Relaxed structures from a DFT study of the reaction H2(g) + Cl* → H* + HCl(g) (exchange with a surface group; the two bonds swap partners) at a surface Si atom on otherwise H-covered 4H-SiC(0001)

They can include metastable forms and reference structures, such as a clean host or a free molecule. Learned potentials proposed many of the starting structures, and made any amorphous part.

A slab (C48ClH23Si48), relaxed in r2SCAN+rVV10 with the first 36 atoms held:
120
Lattice="10.6518 0 0 -5.3259 9.2247 0 0 0 27.5" pbc="T T F"
H 1.775 0 6
H 7.101 0 6
H -0.888 1.538 6
H 4.438 1.538 6
H 1.775 3.075 6
H 7.101 3.075 6
H -0.888 4.612 6
H 4.438 4.612 6
H -3.551 6.15 6
H 1.775 6.15 6
H -0.888 7.687 6
H 4.438 7.687 6
C 1.775 0 7.08
C 7.101 0 7.08
C -0.888 1.538 7.08
C 4.438 1.538 7.08
C 1.775 3.075 7.08
C 7.101 3.075 7.08
C -0.888 4.612 7.08
C 4.438 4.612 7.08
C -3.551 6.15 7.08
C 1.775 6.15 7.08
C -0.888 7.687 7.08
C 4.438 7.687 7.08
Si 3.551 0 7.707
Si 8.877 0 7.707
Si 0.888 1.538 7.707
Si 6.213 1.538 7.707
Si -1.775 3.075 7.707
Si 3.551 3.075 7.707
Si 0.888 4.612 7.707
Si 6.213 4.612 7.707
Si -1.775 6.15 7.707
Si 3.551 6.15 7.707
Si -4.438 7.687 7.707
Si 0.888 7.687 7.707
C 3.55 0.001 9.589
C 8.877 0 9.589
C 0.888 1.538 9.589
C 6.213 1.538 9.589
C -1.775 3.075 9.589
C 3.55 3.075 9.589
C 0.888 4.612 9.589
C 6.213 4.612 9.589
C -1.775 6.15 9.589
C 3.55 6.149 9.589
C -4.438 7.687 9.589
C 0.887 7.687 9.589
Si 0 0.001 10.223
Si 5.326 0 10.222
Si 2.663 1.538 10.224
Si 7.989 1.538 10.222
Si 0 3.075 10.224
Si 5.325 3.075 10.223
Si -2.663 4.612 10.222
Si 2.663 4.612 10.224
Si 0 6.149 10.223
Si 5.326 6.15 10.222
Si -2.663 7.687 10.222
Si 2.663 7.687 10.222
C 0 0.001 12.113
C 5.325 0 12.111
C 2.663 1.538 12.115
C 7.989 1.538 12.111
C 0.001 3.075 12.115
C 5.325 3.075 12.113
C -2.663 4.612 12.111
C 2.662 4.612 12.115
C 0 6.149 12.113
C 5.325 6.15 12.111
C -2.663 7.688 12.111
C 2.663 7.687 12.111
Si 3.551 0 12.742
Si 8.876 0 12.738
Si 0.887 1.537 12.742
Si 6.214 1.537 12.738
Si -1.776 3.075 12.741
Si 3.551 3.075 12.743
Si 0.887 4.613 12.743
Si 6.214 4.613 12.738
Si -1.776 6.15 12.738
Si 3.551 6.15 12.741
Si -4.438 7.687 12.738
Si 0.888 7.688 12.738
C 3.551 0 14.626
C 8.876 -0.001 14.62
C 0.889 1.539 14.637
C 6.214 1.538 14.62
C -1.776 3.075 14.626
C 3.549 3.075 14.637
C 0.889 4.611 14.637
C 6.215 4.612 14.62
C -1.776 6.151 14.62
C 3.551 6.15 14.626
C -4.439 7.687 14.62
C 0.887 7.688 14.62
Si 7.101 0 15.24
Si 4.444 1.532 15.249
Si 9.757 1.535 15.249
Si 1.775 3.075 15.224
Si 7.1 3.075 15.242
Si -0.895 4.615 15.25
Si 4.444 4.618 15.25
Si -3.551 6.15 15.24
Si 1.777 6.158 15.25
Si -0.887 7.686 15.242
Si 4.439 7.689 15.242
Si -3.549 9.217 15.25
H 7.102 0 16.731
H 4.472 1.522 16.737
H 9.734 1.517 16.737
H 7.096 3.075 16.733
H -0.918 4.633 16.737
H 4.471 4.628 16.737
H -3.551 6.15 16.73
H 1.772 6.187 16.737
H -0.884 7.683 16.733
H 4.441 7.693 16.732
H -3.554 9.188 16.737
Cl 1.775 3.075 17.297

A slab (C48ClH25Si48), relaxed in r2SCAN+rVV10 with the first 36 atoms held:
122
Lattice="10.6518 0 0 -5.3259 9.2247 0 0 0 27.5" pbc="T T F"
H 1.775 0 6
H 7.101 0 6
H -0.888 1.538 6
H 4.438 1.538 6
H 1.775 3.075 6
H 7.101 3.075 6
H -0.888 4.612 6
H 4.438 4.612 6
H -3.551 6.15 6
H 1.775 6.15 6
H -0.888 7.687 6
H 4.438 7.687 6
C 1.775 0 7.08
C 7.101 0 7.08
C -0.888 1.538 7.08
C 4.438 1.538 7.08
C 1.775 3.075 7.08
C 7.101 3.075 7.08
C -0.888 4.612 7.08
C 4.438 4.612 7.08
C -3.551 6.15 7.08
C 1.775 6.15 7.08
C -0.888 7.687 7.08
C 4.438 7.687 7.08
Si 3.551 0 7.707
Si 8.877 0 7.707
Si 0.888 1.538 7.707
Si 6.213 1.538 7.707
Si -1.775 3.075 7.707
Si 3.551 3.075 7.707
Si 0.888 4.612 7.707
Si 6.213 4.612 7.707
Si -1.775 6.15 7.707
Si 3.551 6.15 7.707
Si -4.438 7.687 7.707
Si 0.888 7.687 7.707
C 3.55 0.001 9.588
C 8.877 0 9.588
C 0.888 1.538 9.589
C 6.213 1.538 9.588
C -1.775 3.075 9.588
C 3.55 3.075 9.589
C 0.888 4.612 9.589
C 6.213 4.612 9.588
C -1.775 6.15 9.589
C 3.55 6.149 9.588
C -4.438 7.688 9.588
C 0.887 7.687 9.589
Si 0 0.001 10.223
Si 5.325 0 10.222
Si 2.663 1.538 10.224
Si 7.989 1.538 10.222
Si 0 3.075 10.224
Si 5.325 3.075 10.223
Si -2.663 4.612 10.222
Si 2.663 4.612 10.224
Si 0 6.149 10.223
Si 5.325 6.15 10.222
Si -2.663 7.688 10.222
Si 2.663 7.687 10.222
C 0 0.001 12.113
C 5.325 0 12.111
C 2.663 1.538 12.115
C 7.989 1.538 12.111
C 0.001 3.075 12.115
C 5.325 3.075 12.113
C -2.663 4.612 12.111
C 2.663 4.612 12.116
C 0.001 6.149 12.113
C 5.325 6.15 12.111
C -2.663 7.688 12.111
C 2.663 7.687 12.111
Si 3.551 0 12.741
Si 8.876 0 12.738
Si 0.887 1.537 12.742
Si 6.214 1.537 12.738
Si -1.776 3.075 12.741
Si 3.551 3.075 12.743
Si 0.887 4.613 12.743
Si 6.214 4.613 12.738
Si -1.776 6.15 12.738
Si 3.551 6.151 12.742
Si -4.438 7.687 12.738
Si 0.888 7.688 12.738
C 3.551 0 14.626
C 8.876 -0.001 14.619
C 0.888 1.539 14.636
C 6.214 1.538 14.62
C -1.776 3.075 14.626
C 3.549 3.075 14.637
C 0.888 4.611 14.637
C 6.214 4.612 14.62
C -1.776 6.151 14.62
C 3.551 6.15 14.626
C -4.439 7.687 14.619
C 0.887 7.688 14.62
Si 7.101 0 15.24
Si 4.444 1.532 15.25
Si 9.756 1.535 15.249
Si 1.775 3.075 15.223
Si 7.099 3.075 15.242
Si -0.895 4.615 15.249
Si 4.444 4.618 15.25
Si -3.551 6.15 15.24
Si 1.777 6.158 15.25
Si -0.887 7.686 15.242
Si 4.439 7.689 15.242
Si -3.549 9.217 15.25
H 7.102 0 16.731
H 4.471 1.521 16.737
H 9.734 1.517 16.736
H 7.095 3.075 16.733
H -0.918 4.633 16.737
H 4.471 4.628 16.737
H -3.551 6.15 16.731
H 1.772 6.186 16.737
H -0.885 7.682 16.733
H 4.442 7.693 16.733
H -3.553 9.189 16.736
Cl 1.775 3.074 17.298
H 0.336 0.764 19.227
H 0.171 0.068 19.424

A slab (C48H24Si48), relaxed in r2SCAN+rVV10 with the first 36 atoms held:
120
Lattice="10.6518 0 0 -5.3259 9.2247 0 0 0 27.5" pbc="T T F"
H 1.775 0 6
H 7.101 0 6
H -0.888 1.538 6
H 4.438 1.538 6
H 1.775 3.075 6
H 7.101 3.075 6
H -0.888 4.612 6
H 4.438 4.612 6
H -3.551 6.15 6
H 1.775 6.15 6
H -0.888 7.687 6
H 4.438 7.687 6
C 1.775 0 7.08
C 7.101 0 7.08
C -0.888 1.538 7.08
C 4.438 1.538 7.08
C 1.775 3.075 7.08
C 7.101 3.075 7.08
C -0.888 4.612 7.08
C 4.438 4.612 7.08
C -3.551 6.15 7.08
C 1.775 6.15 7.08
C -0.888 7.687 7.08
C 4.438 7.687 7.08
Si 3.551 0 7.707
Si 8.877 0 7.707
Si 0.888 1.538 7.707
Si 6.213 1.538 7.707
Si -1.775 3.075 7.707
Si 3.551 3.075 7.707
Si 0.888 4.612 7.707
Si 6.213 4.612 7.707
Si -1.775 6.15 7.707
Si 3.551 6.15 7.707
Si -4.438 7.687 7.707
Si 0.888 7.687 7.707
C 3.551 0 9.589
C 8.876 0 9.589
C 0.888 1.538 9.589
C 6.213 1.537 9.589
C -1.775 3.075 9.589
C 3.551 3.075 9.589
C 0.888 4.612 9.589
C 6.213 4.612 9.589
C -1.775 6.15 9.589
C 3.551 6.15 9.589
C -4.438 7.687 9.589
C 0.888 7.687 9.589
Si 0 0 10.223
Si 5.326 0 10.223
Si 2.663 1.537 10.223
Si 7.989 1.538 10.222
Si 0 3.075 10.223
Si 5.326 3.075 10.223
Si -2.663 4.612 10.223
Si 2.663 4.612 10.222
Si 0 6.15 10.223
Si 5.326 6.15 10.223
Si -2.663 7.687 10.223
Si 2.663 7.687 10.223
C 0 0 12.112
C 5.326 0 12.112
C 2.663 1.537 12.112
C 7.989 1.538 12.112
C 0 3.075 12.112
C 5.326 3.075 12.112
C -2.663 4.613 12.113
C 2.663 4.612 12.112
C 5.326 6.15 12.112
C 0 6.15 12.112
C -2.663 7.687 12.112
C 2.663 7.687 12.113
Si 3.55 0 12.74
Si 8.876 0 12.74
Si 0.888 1.538 12.74
Si 6.213 1.538 12.74
Si -1.775 3.075 12.74
Si 3.551 3.075 12.74
Si 0.888 4.612 12.74
Si 6.213 4.612 12.74
Si -1.775 6.15 12.74
Si 3.55 6.15 12.74
Si -4.438 7.687 12.74
Si 0.888 7.687 12.74
C 3.55 0 14.625
C 8.876 0 14.625
C 0.888 1.538 14.625
C 6.213 1.537 14.625
C -1.775 3.075 14.625
C 3.551 3.075 14.625
C 0.888 4.613 14.625
C 6.214 4.612 14.625
C -1.775 6.15 14.625
C 3.551 6.15 14.625
C -4.438 7.687 14.625
C 0.887 7.687 14.625
Si 1.775 0 15.243
Si 7.101 0 15.243
Si -0.888 1.537 15.243
Si 4.438 1.538 15.243
Si 1.775 3.075 15.243
Si 7.101 3.075 15.243
Si -0.888 4.612 15.243
Si 4.438 4.612 15.243
Si -3.551 6.15 15.243
Si 1.775 6.15 15.243
Si -0.888 7.687 15.243
Si 4.438 7.687 15.243
H 1.775 0 16.734
H 7.102 0 16.735
H -0.888 1.537 16.734
H 4.438 1.538 16.734
H 1.775 3.075 16.734
H 7.102 3.075 16.734
H -0.888 4.612 16.734
H 4.438 4.612 16.735
H -3.551 6.15 16.734
H 1.776 6.15 16.734
H -0.888 7.688 16.735
H 4.438 7.687 16.734
